Relaxed structures: amorphous Zn53Sn39Zr8 oxide

A learned potential made each cell by melting and quenching, and DFT then relaxed it at 0 K.

A cell of the glass, with its volume free (O60Sn16Zn22Zr3), relaxed in r2SCAN+rVV10:
101
Lattice="10.7788 0 0 0 10.7788 0 0 0 10.7788" pbc="T T T"
O 8.099 6.578 0.04
O 1.941 8.485 0
O 5.899 8.02 0.058
Zn 5.713 0.858 0.241
O 1.088 3.122 0.224
O 4.392 4.773 0.223
O 4.226 10.311 0.348
Zn 10.484 0.289 0.54
Sn 8.064 3.057 0.521
Sn 7.902 8.619 0.462
O 1.649 0.33 0.917
O 9.788 9.253 0.915
Sn 0.354 7.772 1.056
Zr 0.138 4.615 1.23
O 1.687 5.988 1.235
O 6.845 10.247 1.253
O 6.393 2.34 1.356
O 3.611 2.617 1.391
O 9.289 1.54 1.497
O 6.425 5.215 1.537
Sn 2.785 9.614 1.73
O 8.898 4.144 2.071
O 3.877 8.003 2.137
Sn 5.133 3.759 2.16
Zn 5.684 8.707 2.167
Sn 8.095 5.98 2.317
O 10.103 6.473 2.273
O 7.599 7.912 2.336
Zn 8.161 0.226 2.366
Zn 2.361 1.644 2.492
Zn 3.008 6.35 2.596
O 1.086 8.683 2.759
O 0.639 3.681 2.932
O 3.46 -0.001 3.211
Zn 10.082 2.207 3.204
O 4.339 5.187 3.393
O 0.821 0.987 3.557
O 8.962 10.164 3.843
O 5.701 3.022 4.006
Zn 0.185 7.162 3.979
Zn 0.12 10.029 3.976
O 5.823 8.628 4.122
O 7.421 5.725 4.183
O 2.898 2.908 4.348
O 1.771 6.142 4.258
Zn 5.66 6.679 4.365
O 8.824 2.419 4.596
Zn 4.664 10.268 4.642
Zn 7.036 1.873 4.816
Sn 1.271 4.181 4.753
Sn 7.643 9.26 5.024
O 6.439 0.124 5.143
Zn 1.965 1.221 5.141
O 9.496 7.633 5.066
Sn 4.426 3.887 5.328
O 10.183 4.868 5.396
O 0.764 9.693 5.845
O 4.873 5.762 5.904
Sn 8.484 5.984 5.883
Zn 2.829 6.494 5.9
O 0.727 2.55 5.959
O 7.05 7.563 6.119
O 3.71 8.175 6.053
O 3.367 0.328 6.152
O 2.552 4.603 6.322
Sn 9.528 3.073 6.355
O 7.875 4.284 6.837
Zn 10.356 8.349 6.776
O 5.199 2.825 6.866
Sn 2.432 9.415 6.869
O 8.666 9.571 6.876
O 8.288 1.666 7.188
Zn 5.06 7.188 7.246
O 1.395 7.736 7.644
Zn 1.59 3.615 7.741
O 9.161 6.858 7.708
Zn 4.168 1.293 7.751
O 10.44 3.783 8.031
Sn 7.563 8.228 8.009
O 5.702 9.126 8.013
Zr 6.866 2.738 8.238
Zn 8.952 0.254 8.453
O 6.504 6.549 8.493
O 3.04 10.091 8.658
O 2.714 2.226 8.883
O 5.579 1.395 9.128
O 2.243 4.928 9.129
Zn 9.32 5.661 9.249
O 3.927 7.19 9.167
O 10.74 0.645 9.367
Sn 1.939 6.867 9.416
Zn 10.383 2.561 9.509
O 8.232 9.409 9.453
Sn 4.568 9.058 9.636
Zn 1.926 0.53 9.734
O 8.242 1.856 9.696
O 6.896 4.11 9.777
O 0.052 6.64 10.154
Zr 5.989 5.914 10.323
Sn 2.949 3.533 10.436
O 9.569 4.159 10.463

A cell of the glass, with its volume free (O59Sn16Zn21Zr3), relaxed in r2SCAN+rVV10:
99
Lattice="10.7058 0 0 0 10.7058 0 0 0 10.7058" pbc="T T T"
O 5.925 9.745 0.129
Sn 7.738 3.772 0.167
O 3.548 4.108 0.176
Zn 10.166 5.542 0.245
O 0.999 1.566 0.266
O 3.042 9.809 0.344
Zn 10.298 10.476 0.346
Sn 5.59 0.936 0.693
Zr 4.669 5.62 0.84
O 9.618 3.67 0.954
Zr 2.158 8 1.093
O 3.664 1.528 1.22
O 8.911 6.616 1.301
O 0.701 6.556 1.389
O 0.349 9.066 1.351
O 6.696 4.886 1.456
O 9.4 0.733 1.76
Sn 10.66 2.214 2.038
O 3.128 6.313 1.989
O 6.418 0.612 2.416
Zn 2.895 10.603 2.353
O 1.443 3.593 2.508
Sn 7.318 6.625 2.456
O 5.397 6.91 2.601
Sn 10.1 7.784 2.612
Zn 8.085 10.411 2.681
Sn 3.152 2.632 2.948
O 4.349 4.221 2.931
Zn 1.371 5.468 2.862
O 8.177 8.457 2.924
O 2.697 8.799 2.877
O 1.352 1.047 3.103
O 4 0.977 3.709
O 9.789 2.819 3.84
Sn 4.156 6.032 3.908
O 10.373 6.11 3.907
Zn 5.927 0.988 4.222
Zn 9.134 4.62 4.154
O 7.541 5.676 4.194
O 10.619 8.855 4.288
O 2.246 6.336 4.443
Zn 0.616 10.644 4.543
O 8.111 0.151 4.598
Zn 2.531 8.356 4.737
O 6.696 2.647 4.908
O 2.545 2.498 5.216
Zn 0.561 2.844 5.216
O 4.47 7.777 5.294
Sn 8.485 1.932 5.418
Zn 9.039 9.304 5.402
Zn 3.391 0.64 5.531
O 4.305 4.962 5.656
Zn 0.671 6.312 5.712
O 2.08 9.972 5.809
O 5.236 0.074 5.921
Zn 8.031 6.447 5.927
O 7.513 8.288 5.93
O 10.42 1.201 5.95
O 9.01 3.817 6.09
Zn 6.081 4.017 6.071
O 0.984 4.348 6.474
Sn 5.756 8.904 6.476
Sn 2.937 3.731 6.731
Zn 3.873 6.559 6.878
O 2.009 7.331 6.926
O 9.78 6.352 6.982
O 6.871 5.429 7.09
O 10.151 9.425 7.128
O 7.944 1.22 7.264
O 4.885 2.845 7.302
Zn 5.959 1.064 7.644
Sn 1.51 9.174 7.659
Sn 9.881 4.471 7.793
Sn 9.819 0.692 7.949
O 5.212 7.483 7.961
O 3.374 5.077 8.186
O 6.057 9.87 8.255
Zn 9.781 7.846 8.399
O 3.317 9.737 8.5
O 1.046 0.247 8.594
O 2.513 2.579 8.558
O 10.106 2.622 8.568
Sn 6.81 6.231 8.89
Zn 1.935 6.348 8.966
O 8.026 7.781 9.011
Sn 4.342 3.409 9.218
O 0.834 8.023 9.248
O 0.528 4.999 9.354
O 8.513 4.975 9.403
O 4.646 1.364 9.561
Sn 4.679 8.666 9.627
Zn 7.503 9.563 9.578
O 9.131 10.497 9.584
Zn 0.929 3.104 9.73
O 5.942 4.517 9.724
Zr 2.618 0.701 9.848
O 3.351 7.166 10.249
O 5.863 7.056 10.514
O 7.043 2.005 10.567

A cell of the glass, with its volume free (O59Sn15Zn21Zr4), relaxed in r2SCAN+rVV10:
99
Lattice="10.7901 0 0 0 10.7901 0 0 0 10.7901" pbc="T T T"
Zr 5.472 0.744 0.137
Sn 7.694 3.264 0.173
O 9.702 2.701 0.604
Zr 8.855 0.145 0.724
Zn 6.567 8.657 0.686
O 5.015 9.722 1.017
O 3.083 3.009 1.063
Zn 7.465 6.163 1.188
Sn 0.127 6.658 1.196
O 10.672 10.499 1.265
O 7.452 1.541 1.422
Sn 4.727 4.088 1.598
Sn 3.285 8.855 1.578
O 8.077 9.406 1.583
O 6.724 4.312 1.685
O 2.569 10.641 2.049
O 5.079 1.587 2.081
Zn 0.029 3.232 2.141
O 9.176 6.468 2.109
O 1.607 7.781 2.061
O 0.903 5.081 2.334
O 4.303 5.862 2.51
O 6.617 7.453 2.512
Sn 3.106 1.736 2.729
Zn 2.459 6.197 2.835
Zn 0.727 10.697 2.905
O 1.158 1.98 3.15
Sn 6.684 1.342 3.365
O 3.958 8.316 3.415
Zn 7.614 8.941 3.397
O 4.093 3.395 3.511
O 9.654 3.817 3.631
Zn 8.662 5.507 3.737
O 8.594 0.754 3.849
O 6.105 10.306 3.822
Sn 5.403 6.791 3.934
Zn 0.439 4.849 4.433
O 3.538 0.826 4.527
O 6.891 5.551 4.543
O 2.058 6.028 4.714
Zn 8.927 2.576 4.829
O 6.912 2.746 4.794
Sn 4.352 9.788 4.786
O 0.5 10.565 4.778
Zn 3.223 4.311 4.886
O 8.77 8.713 4.899
Zn 0.99 1.655 5.289
O 9.802 5.828 5.427
O 5.642 8.218 5.389
O 1.56 3.543 5.529
O 4.481 5.74 5.596
Sn 9.369 10.592 5.558
Sn 6.232 4.323 5.996
O 2.867 8.907 5.951
O 9.883 1.672 6.221
Sn 2.792 6.966 6.31
Zn 4.057 1.475 6.391
Zr 9.622 7.603 6.468
O 4.989 10.561 6.578
Zn 1.423 10.016 6.826
O 4.896 3.147 6.866
O 0.861 7.145 6.931
O 7.712 10.55 6.869
O 2.18 1.139 7.037
O 10.324 9.436 6.978
Zn 9.753 4.639 7.067
Sn 6.319 9.11 7.065
O 7.822 4.621 7.186
Zn 1.809 3.38 7.381
O 7.682 7.669 7.434
O 0.085 3.657 8.216
O 5.716 5.478 8.343
O 9.695 6.445 8.308
O 2.936 6.505 8.279
O 5.006 8.414 8.397
Zn 7.958 0.634 8.514
Sn 7.66 6.069 8.73
O 1.632 9.24 8.785
O 2.956 3.412 8.862
Zn 4.882 3.708 8.85
Zn 2.664 1.469 8.981
Zr 0.912 7.187 9.004
Zn 3.525 9.463 9.052
O 8.285 2.466 9.151
O 4.124 0.428 9.53
Sn 10.296 2.224 9.454
Sn 4.611 6.732 9.534
O 9.639 0.231 9.555
O 1.156 1.36 10.076
O 7.054 10.65 10.108
Zn 0.581 10.134 10.211
O 5.776 2.783 10.347
O 6.549 7.11 10.325
O 8.267 5.088 10.368
O 1.054 5.675 10.411
Zn 2.341 4.268 10.504
O 10.658 8.048 10.531
O 3.322 7.969 10.559
O 4.206 5.119 10.667

A cell of the glass, with its volume free (O60Sn16Zn22Zr3), relaxed in r2SCAN+rVV10:
101
Lattice="10.717 0 0 0 10.717 0 0 0 10.717" pbc="T T T"
O 7.089 5.859 0.123
Sn 9.063 5.471 0.46
O 0.483 6.451 0.578
O 2.509 0.816 0.917
Zn 0.086 10.204 0.951
O 7.636 0.363 1.166
O 8.223 3.613 1.169
Sn 3.265 9.656 1.234
Zn 6.246 3.567 1.293
O 10.498 1.403 1.375
O 1.82 3.708 1.372
O 4.889 4.884 1.376
Zn 5.747 6.662 1.388
Zn 7.951 9.136 1.496
O 4.508 8.184 1.595
Sn 8.634 1.846 2.024
O 1.508 9.136 2.046
O 9.738 9.029 2.235
Sn 1.553 1.935 2.326
O 9.428 6.157 2.349
Sn 3.265 4.589 2.43
Sn 0.474 7.389 2.371
O 2.251 6.324 2.596
O 6.92 7.907 2.587
O 6.722 2.354 2.835
O 4.787 10.507 2.839
O 3.636 2.516 2.854
Sn 5.226 8.619 3.53
Zn 8.297 6.961 3.643
O 1.248 0.472 3.67
O 4.727 6.676 3.666
O 9.241 1.22 3.864
Sn 5.153 1.53 3.85
O 0.948 3.105 3.926
Zn 9.972 10.017 3.993
O 0.762 7.364 4.332
O 3.207 4.698 4.405
O 3.299 8.779 4.529
Zr 2.714 6.688 4.65
Zn 7.45 2.798 4.774
O 8.916 8.494 4.761
O 5.667 3.582 4.928
Zn 5.596 5.519 4.866
O 9.026 3.793 5.049
Zn 2.622 3.011 5.109
O 6.698 0.961 5.182
Zr 10.363 2.299 5.226
Sn 2.232 10.459 5.227
O 3.749 1.237 5.286
O 7.368 6.221 5.289
O 6.063 8.836 5.442
O 0.333 9.938 5.771
Zn 0.037 8.01 5.984
O 1.395 1.568 6.237
O 4.325 6.369 6.245
Sn 7.769 8.012 6.295
Zn 8.511 5.052 6.396
O 1.833 6.288 6.473
Zn 4.599 8.28 6.557
Zn 4.997 3.695 6.707
O 9.024 1.666 6.834
O 3.407 9.854 6.841
O 9.53 6.745 6.86
O 3.03 3.734 6.962
Sn 7.309 0.666 7.116
Zn 4.413 0.839 7.211
O 0.082 3.648 7.308
Zn 0.281 5.575 7.423
O 8.518 9.67 7.426
O 5.811 2.126 7.464
Zr 3.292 5.707 7.895
Zn 10.43 10.384 7.871
Sn 1.714 2.464 8.027
O 6.889 7.508 8.037
O 1.023 8.807 8.006
O 7.917 4.174 8.135
O 5.927 10.381 8.244
O 5.177 4.827 8.426
O 3.955 7.798 8.503
Sn 9.364 2.778 8.649
O 2.989 0.955 8.656
Sn 2.837 9.579 8.74
O 0.143 1.389 8.84
Zn 6.899 5.784 8.888
Zn 6.224 3.195 9.039
O 1.532 6.052 8.99
O 7.792 1.485 9.172
Zn 8.432 8.565 9.228
Zn 5.588 8.472 9.259
O 2.554 3.512 9.516
O 9.318 6.838 9.599
Sn 0.484 7.716 9.692
O 10.09 4.1 10.046
O 10.092 9.429 10.015
Sn 6.376 0.349 10.254
O 4.454 10.129 10.298
Zn 3.484 2.017 10.423
O 2.14 8.8 10.392
O 7.001 9.086 10.439
Zn 1.242 4.63 10.478
O 5.477 2.194 10.595

A cell of the glass, with its volume free (O59Sn16Zn21Zr3), relaxed in r2SCAN+rVV10:
99
Lattice="10.6842 0 0 0 10.6842 0 0 0 10.6842" pbc="T T T"
O 10.394 7.708 0.001
O 9.51 0.014 0.164
Zn 8.247 4.147 0.245
Zn 6.886 6.658 0.384
O 2.458 8.46 0.689
Sn 5.799 1.993 0.767
O 2.833 5.612 0.819
O 4.097 0.898 0.944
Sn 9.069 8.934 0.907
O 1.57 1.18 1.153
Zn 0.852 5.245 1.18
Zn 10.332 1.307 1.283
Sn 3.973 7.188 1.373
O 5.15 8.93 1.695
O 8.239 7.256 1.848
Sn 2.802 2.644 1.881
O 7.288 1.754 2.037
O 4.713 3.285 2.037
O 5.717 6.368 2.028
O 8.032 4.52 2.232
Zn 1.336 8.202 2.313
O 10.63 9.467 2.314
O 1.196 3.735 2.44
Zn 4.007 10.243 2.479
O 0.276 6.402 2.567
O 7.965 9.695 2.629
Zn 5.997 4.619 2.726
Zn 6.59 8.124 2.886
O 2.886 7.161 3.138
O 9.993 1.572 3.236
Zn 8.41 2.853 3.219
Zr 9.063 6.129 3.263
Zn 6.889 0.436 3.435
O 5.082 0.784 3.637
O 2.594 2.02 3.877
Zn 1.555 5.874 3.945
Sn 9.605 9.967 3.937
O 3.017 9.743 4.112
Sn 0.656 2.854 4.298
O 9.389 7.907 4.353
O 9.951 4.417 4.456
Zn 3.68 3.678 4.648
O 5.256 4.711 4.551
O 5.96 8.009 4.691
O 7.727 5.878 4.83
Zn 3.127 8.028 4.947
O 8.075 0.086 5.075
O 1.943 4.355 5.085
Sn 3.841 0.56 5.173
O 7.873 2.913 5.176
O 1.308 7.103 5.541
O 0.065 9.805 5.585
Sn 5.873 6.261 5.71
O 0.011 1.808 5.911
O 4.313 2.419 6.023
Zn 6.918 9.107 6.03
Zn 6.096 3.031 6.124
Sn 8.708 4.682 6.147
O 3.893 6.822 6.344
Sn 10.187 7.853 6.255
O 5.291 10.299 6.339
Sn 8.7 1.514 6.444
O 2.461 0.636 6.614
Zn 2.067 5.73 6.697
O 6.746 4.698 6.935
O 8.457 8.554 7.049
O 9.763 6.057 7.105
Zr 0.691 0.027 7.389
O 6.912 1.666 7.449
Zn 2.869 2.478 7.409
O 6.253 7.295 7.472
O 9.238 3.341 7.568
O 0.461 8.643 7.849
O 1.898 4.15 7.866
O 9.455 0.547 7.996
Sn 5.505 0.413 8.166
Sn 4.478 7.351 8.372
O 4.46 5.187 8.577
Zn 8.059 7.368 8.551
O 1.145 1.784 8.722
O 4.089 1.634 8.789
O 2.483 6.894 8.791
Sn 0.027 3.427 8.903
Zn 6.309 4.637 8.856
O 4.695 9.382 8.912
O 1.795 10.102 9.182
Zn 8.445 1.018 9.636
Sn 2.787 4.895 9.63
O 7.811 5.679 9.68
Sn 1.276 8.247 9.683
O 6.497 0.55 10.029
O 0.676 4.951 10.002
Zr 2.585 0.989 10.076
O 7.6 8.482 10.241
O 6.495 3.429 10.345
O 5.045 7.183 10.302
O 9.507 2.725 10.405
O 2.801 3.096 10.548
Zn 5.841 9.282 10.559

A cell of the glass, with its volume free (O60Sn16Zn22Zr3), relaxed in r2SCAN+rVV10:
101
Lattice="10.6758 0 0 0 10.6758 0 0 0 10.6758" pbc="T T T"
O 7.35 5.493 0.033
Sn 7.728 1.795 0.124
Zn 1.37 5.938 0.227
O 5.34 9.641 0.211
Zr 1.309 2.253 0.392
Zn 9.204 7.92 0.409
Zn 3.834 0.076 0.563
O 10.128 6.148 0.87
O 10.562 9.362 0.939
O 4.767 7.027 1.046
Zn 4.465 2.782 1.181
O 8.738 3.198 1.242
O 7.896 0.308 1.399
O 2.917 9.165 1.498
O 7.605 7.877 1.61
Zn 6.578 9.561 1.701
O 4.815 1.061 1.928
Zr 6.526 6.179 1.898
O 2.188 6.319 1.914
O 0.468 1.182 1.997
O 5.128 4.371 2.026
O 2.424 2.965 2.057
Zn 1.344 9.868 2.289
Zn 9.543 10.548 2.297
Zn 3.258 4.762 2.447
Sn 3.718 7.753 2.648
Zn 0.274 5.961 2.662
O 0.151 4.037 3.018
O 7.722 5.104 3.036
O 5.262 9.375 3.328
Sn 8.925 3.556 3.376
Sn 1.248 2.227 3.55
Zn 5.943 3.476 3.548
O 5.056 6.567 3.584
O 2.46 0.446 3.735
Sn 4.442 0.61 3.793
O 7.438 2.304 3.794
O 0.187 9.768 3.862
O 8.275 9.845 4.099
O 4.296 2.529 4.269
O 2.651 4.981 4.287
O 2.595 8.062 4.269
O 10.675 6.738 4.369
O 10.094 2.05 4.477
Zn 9.729 8.488 4.692
Zn 8.522 0.955 4.81
O 7.256 7.304 4.855
Sn 6.577 9.187 4.999
Zn 1.724 9.717 5.041
O 5.763 0.392 5.322
O 5.64 4.385 5.31
Sn 1.827 6.5 5.318
O 1.815 2.744 5.407
O 8.87 4.318 5.452
Sn 3.625 3.807 5.641
Sn 5.537 6.39 5.565
Zn 8.693 6.207 5.709
Zn 10.597 3.553 5.97
O 4.934 8.322 6.009
Zn 7.251 3.732 6.432
O 3.717 5.796 6.445
O 2.675 10.492 6.519
O 9.632 7.68 6.607
O 8.281 1.713 6.661
O 0.838 5.237 6.7
O 7.429 9.673 6.807
O 1.837 7.815 6.88
Zn 1.943 1.479 6.966
O 6.969 5.821 7.042
Sn 6.514 0.757 7.239
O 5.886 2.645 7.436
Sn 3.677 9.055 7.524
O 0.418 2.532 7.645
O 3.186 3.151 7.556
Zn 8.92 8.993 7.904
Sn 0.243 6.795 7.966
O 10.416 10.383 7.967
O 5.01 10.493 8.193
Sn 9.505 1.491 8.329
Zn 1.494 4.044 8.438
Zn 3.635 6.125 8.394
O 4.896 7.643 8.645
O 9.279 5.726 8.733
Zr 6.792 6.384 8.947
Sn 4.71 3.142 8.979
O 7.677 0.543 9.079
O 5.109 5.057 9.073
O 1.848 5.944 9.073
O 2.564 8.918 9.241
O 8.494 3.042 9.296
O 7.703 8.152 9.301
O 10.456 8.136 9.372
Zn 6.421 9.574 9.373
Sn 0.74 9.894 9.785
O 10.348 1.159 10.159
O 2.201 0.578 10.336
O 3.176 3.067 10.261
O 0.524 3.969 10.27
O 5.838 2.331 10.429
Sn 9.234 4.62 10.448
Zn 4 8.214 10.422
